Relaxed surfaces of Pt2CuB (Cmcm)

Miller indices refer to the conventional cell with roughly a = 3.4 Å, b = 10.8 Å, c = 5.5 Å. A slab's termination, or an adsorbate's site, needn't be the most stable one. Unless it was free, the lattice is the bulk crystal's, which may come from another functional.

A (130) slab (8 B, 8 Cu and 16 Pt atoms), relaxed in r2SCAN:
32
Lattice="5.5114 0 0 0 7.3538 0 0 0 23.5048" pbc="T T F"
B 1.378 4.401 7.485
Cu 1.378 0.643 8.099
Cu 4.134 0.68 8.104
Pt 2.761 2.959 8.1
Pt 5.506 2.959 8.1
Pt 2.767 5.786 8.087
Pt 5.5 5.786 8.087
B 4.134 4.381 9.031
B 1.378 2.663 9.721
Cu 1.378 6.146 10.274
Cu 4.134 6.17 10.342
Pt 2.768 1.093 10.368
Pt 5.499 1.093 10.368
Pt 2.76 3.905 10.89
Pt 5.507 3.905 10.89
B 4.134 2.328 11.582
B 1.378 0.359 11.922
Pt 0.004 6.136 12.615
Pt 2.751 6.136 12.615
Pt 0.012 1.594 13.137
Pt 2.743 1.594 13.137
Cu 1.378 3.87 13.163
Cu 4.134 3.894 13.231
B 4.134 0.024 13.784
B 1.378 5.66 14.474
Cu 1.378 2.007 15.401
Cu 4.134 2.044 15.406
Pt 0.011 4.255 15.418
Pt 2.744 4.255 15.418
Pt 0.005 7.082 15.405
Pt 2.751 7.082 15.405
B 4.134 5.64 16.02

A (130) slab with H2O added as an adsorbate (16 B, 16 Cu, 2 H, 1 O and 32 Pt atoms), relaxed in r2SCAN with the first 32 atoms held:
67
Lattice="5.5114 7.3538 0 -5.5114 7.3538 0 0 0 23.5048" pbc="T T F"
B 1.378 4.401 6.235
B 1.378 11.755 6.235
Pt -0.005 2.959 6.85
Pt -2.744 5.786 6.837
Pt -0.011 5.786 6.837
Pt 2.767 5.786 6.837
Cu -4.134 7.996 6.849
Cu 1.378 7.996 6.849
Pt -2.751 10.313 6.85
Pt -0.005 10.313 6.85
Pt 2.761 10.313 6.85
Pt -0.011 13.14 6.837
Cu -1.378 8.034 6.854
Cu 4.134 8.034 6.854
B -1.378 4.381 7.781
B -1.378 11.734 7.781
B 1.378 2.663 8.471
B 1.378 10.017 8.471
Cu -4.134 6.146 9.024
Cu 1.378 6.146 9.024
Pt -0.012 1.093 9.118
Cu -1.378 6.17 9.092
Cu 4.134 6.17 9.092
Pt -2.743 8.447 9.118
Pt -0.012 8.447 9.118
Pt 2.768 8.447 9.118
Pt -2.751 3.905 9.64
Pt -0.004 3.905 9.64
Pt 2.76 3.905 9.64
Pt -0.004 11.258 9.64
B -1.378 2.328 10.332
B -1.378 9.681 10.332
B -4.139 7.703 10.672
B 1.382 7.705 10.672
Pt -2.763 6.132 11.363
Pt 0.002 6.134 11.356
Pt 2.747 6.126 11.368
Pt -0.001 13.477 11.37
Pt 0.012 1.589 11.879
Cu 1.372 3.865 11.919
Pt -2.767 8.939 11.882
Pt 0.013 8.943 11.881
Pt 2.746 8.94 11.884
Cu 1.391 11.218 11.913
Cu -1.376 3.889 11.991
Cu -1.386 11.239 11.981
B -1.373 7.372 12.525
B 4.131 7.37 12.538
B 1.405 5.648 13.246
B -4.132 5.651 13.24
Cu 1.389 2.008 14.149
Pt 0.022 7.08 14.144
Cu -1.372 9.408 14.147
Cu 1.382 9.362 14.146
Pt 0.017 14.43 14.144
Cu -1.37 2.041 14.153
Pt -2.766 4.253 14.188
Pt 0.023 4.251 14.184
Pt 2.766 4.268 14.188
Pt -2.752 7.083 14.154
Pt 2.774 7.071 14.162
Pt 0 11.619 14.167
B -1.368 5.641 14.762
B 4.14 5.649 15.04
O 4.262 5.691 16.651
H 4.766 6.505 16.845
H -0.685 12.286 16.886

A (130) slab with H2O added as an adsorbate (16 B, 16 Cu, 2 H, 1 O and 32 Pt atoms), relaxed in r2SCAN with the first 32 atoms held:
67
Lattice="5.5114 7.3538 0 -5.5114 7.3538 0 0 0 23.5048" pbc="T T F"
B 1.378 4.401 6.235
B 1.378 11.755 6.235
Pt -0.005 2.959 6.85
Pt -2.744 5.786 6.837
Pt -0.011 5.786 6.837
Pt 2.767 5.786 6.837
Cu -4.134 7.996 6.849
Cu 1.378 7.996 6.849
Pt -2.751 10.313 6.85
Pt -0.005 10.313 6.85
Pt 2.761 10.313 6.85
Pt -0.011 13.14 6.837
Cu -1.378 8.034 6.854
Cu 4.134 8.034 6.854
B -1.378 4.381 7.781
B -1.378 11.734 7.781
B 1.378 2.663 8.471
B 1.378 10.017 8.471
Cu -4.134 6.146 9.024
Cu 1.378 6.146 9.024
Pt -0.012 1.093 9.118
Cu -1.378 6.17 9.092
Cu 4.134 6.17 9.092
Pt -2.743 8.447 9.118
Pt -0.012 8.447 9.118
Pt 2.768 8.447 9.118
Pt -2.751 3.905 9.64
Pt -0.004 3.905 9.64
Pt 2.76 3.905 9.64
Pt -0.004 11.258 9.64
B -1.378 2.328 10.332
B -1.378 9.681 10.332
B -4.134 7.733 10.688
B 1.379 7.707 10.67
Pt 0.006 13.497 11.349
Pt -2.761 6.145 11.353
Pt 0.003 6.133 11.36
Pt 2.754 6.131 11.358
Pt 0.021 1.603 11.926
Cu 1.378 3.869 11.885
Pt 0.013 8.936 11.884
Pt 2.746 8.934 11.887
Pt -2.775 8.959 11.923
Cu 1.378 11.219 11.903
Cu -1.396 3.889 11.959
Cu -1.358 11.242 11.958
B -1.378 7.378 12.536
B 4.134 7.372 12.538
B -4.136 5.614 13.22
B 1.372 5.621 13.212
Pt 0.001 4.203 14.125
Pt 2.753 4.195 14.125
Pt -2.754 7.013 14.147
Pt -0.007 14.361 14.146
Cu -1.409 1.986 14.169
Pt -2.773 4.195 14.168
Pt 0.003 7.03 14.16
Pt 2.746 7.025 14.157
Cu -1.347 9.34 14.158
Cu 1.379 9.3 14.167
Pt 0.014 11.546 14.17
Cu 1.353 1.933 14.278
B -1.377 5.577 14.769
B 4.125 5.572 14.768
O 1.464 2.013 16.453
H 1.966 2.822 16.625
H -3.451 8.638 16.672

A (130) slab with NH3 added as an adsorbate (16 B, 16 Cu, 3 H, 1 N and 32 Pt atoms), relaxed in r2SCAN with the first 32 atoms held:
68
Lattice="5.5114 7.3538 0 -5.5114 7.3538 0 0 0 23.5048" pbc="T T F"
B 1.378 4.401 6.235
B 1.378 11.755 6.235
Pt -0.005 2.959 6.85
Pt -2.744 5.786 6.837
Pt -0.011 5.786 6.837
Pt 2.767 5.786 6.837
Cu -4.134 7.996 6.849
Cu 1.378 7.996 6.849
Pt -2.751 10.313 6.85
Pt -0.005 10.313 6.85
Pt 2.761 10.313 6.85
Pt -0.011 13.14 6.837
Cu -1.378 8.034 6.854
Cu 4.134 8.034 6.854
B -1.378 4.381 7.781
B -1.378 11.734 7.781
B 1.378 2.663 8.471
B 1.378 10.017 8.471
Cu -4.134 6.146 9.024
Cu 1.378 6.146 9.024
Pt -0.012 1.093 9.118
Cu -1.378 6.17 9.092
Cu 4.134 6.17 9.092
Pt -2.743 8.447 9.118
Pt -0.012 8.447 9.118
Pt 2.768 8.447 9.118
Pt -2.751 3.905 9.64
Pt -0.004 3.905 9.64
Pt 2.76 3.905 9.64
Pt -0.004 11.258 9.64
B -1.378 2.328 10.332
B -1.378 9.681 10.332
B -4.138 7.703 10.671
B 1.383 7.703 10.671
Pt -2.76 6.133 11.362
Pt 0.004 6.133 11.362
Pt 2.752 6.124 11.368
Pt 0.003 13.478 11.368
Pt 0.011 1.588 11.879
Cu 1.366 3.865 11.92
Pt -2.768 8.942 11.879
Pt 0.012 8.942 11.879
Pt 2.745 8.942 11.879
Cu 1.389 11.219 11.919
Cu -1.378 3.89 11.997
Cu -1.378 11.239 11.983
B -1.378 7.374 12.524
B 4.133 7.371 12.535
B -4.148 5.655 13.246
B 1.392 5.655 13.245
Cu 1.383 2.02 14.143
Cu -1.378 2.053 14.148
Pt -2.766 7.092 14.15
Pt 2.756 7.081 14.149
Cu -1.378 9.421 14.143
Cu 1.373 9.374 14.143
Pt -0.001 14.435 14.149
Pt -2.774 4.263 14.195
Pt 0.018 4.263 14.196
Pt 2.763 4.281 14.178
Pt 0.01 7.092 14.15
Pt -0.008 11.635 14.179
B -1.378 5.653 14.764
B 4.133 5.665 15.088
N 4.132 5.706 16.697
H 4.218 6.668 17.019
H 3.261 5.311 17.051
H -0.598 12.514 17.056

A (130) slab with NH3 added as an adsorbate (16 B, 16 Cu, 3 H, 1 N and 32 Pt atoms), relaxed in r2SCAN with the first 32 atoms held:
68
Lattice="5.5114 7.3538 0 -5.5114 7.3538 0 0 0 23.5048" pbc="T T F"
B 1.378 4.401 6.235
B 1.378 11.755 6.235
Pt -0.005 2.959 6.85
Pt -2.744 5.786 6.837
Pt -0.011 5.786 6.837
Pt 2.767 5.786 6.837
Cu -4.134 7.996 6.849
Cu 1.378 7.996 6.849
Pt -2.751 10.313 6.85
Pt -0.005 10.313 6.85
Pt 2.761 10.313 6.85
Pt -0.011 13.14 6.837
Cu -1.378 8.034 6.854
Cu 4.134 8.034 6.854
B -1.378 4.381 7.781
B -1.378 11.734 7.781
B 1.378 2.663 8.471
B 1.378 10.017 8.471
Cu -4.134 6.146 9.024
Cu 1.378 6.146 9.024
Pt -0.012 1.093 9.118
Cu -1.378 6.17 9.092
Cu 4.134 6.17 9.092
Pt -2.743 8.447 9.118
Pt -0.012 8.447 9.118
Pt 2.768 8.447 9.118
Pt -2.751 3.905 9.64
Pt -0.004 3.905 9.64
Pt 2.76 3.905 9.64
Pt -0.004 11.258 9.64
B -1.378 2.328 10.332
B -1.378 9.681 10.332
B -4.134 7.747 10.699
B 1.378 7.705 10.671
Pt -2.762 6.152 11.347
Pt 0.006 13.506 11.346
Pt 0.002 6.133 11.359
Pt 2.754 6.133 11.358
Pt 0.024 1.611 11.948
Cu -1.403 3.89 11.946
Cu 1.378 3.871 11.87
Pt 0.011 8.934 11.885
Pt 2.745 8.934 11.886
Pt -2.78 8.965 11.948
Cu -1.353 11.244 11.946
Cu 1.378 11.22 11.894
B -1.377 7.376 12.544
B 4.132 7.375 12.544
B -4.133 5.596 13.217
B 1.378 5.6 13.206
Pt -0.004 4.163 14.101
Pt 2.759 4.162 14.102
Pt -2.745 6.977 14.145
Pt -0.011 14.33 14.145
Cu -1.427 1.952 14.17
Pt -2.774 4.162 14.162
Pt 0.008 6.995 14.165
Pt 2.747 6.995 14.165
Cu -1.328 9.306 14.17
Cu 1.378 9.266 14.176
Pt 0.019 11.515 14.162
Cu 1.376 1.898 14.35
B -1.37 5.537 14.763
B 4.126 5.536 14.763
N 1.377 1.984 16.418
H 1.302 2.943 16.74
H 0.595 1.456 16.79
H -3.279 8.939 16.787
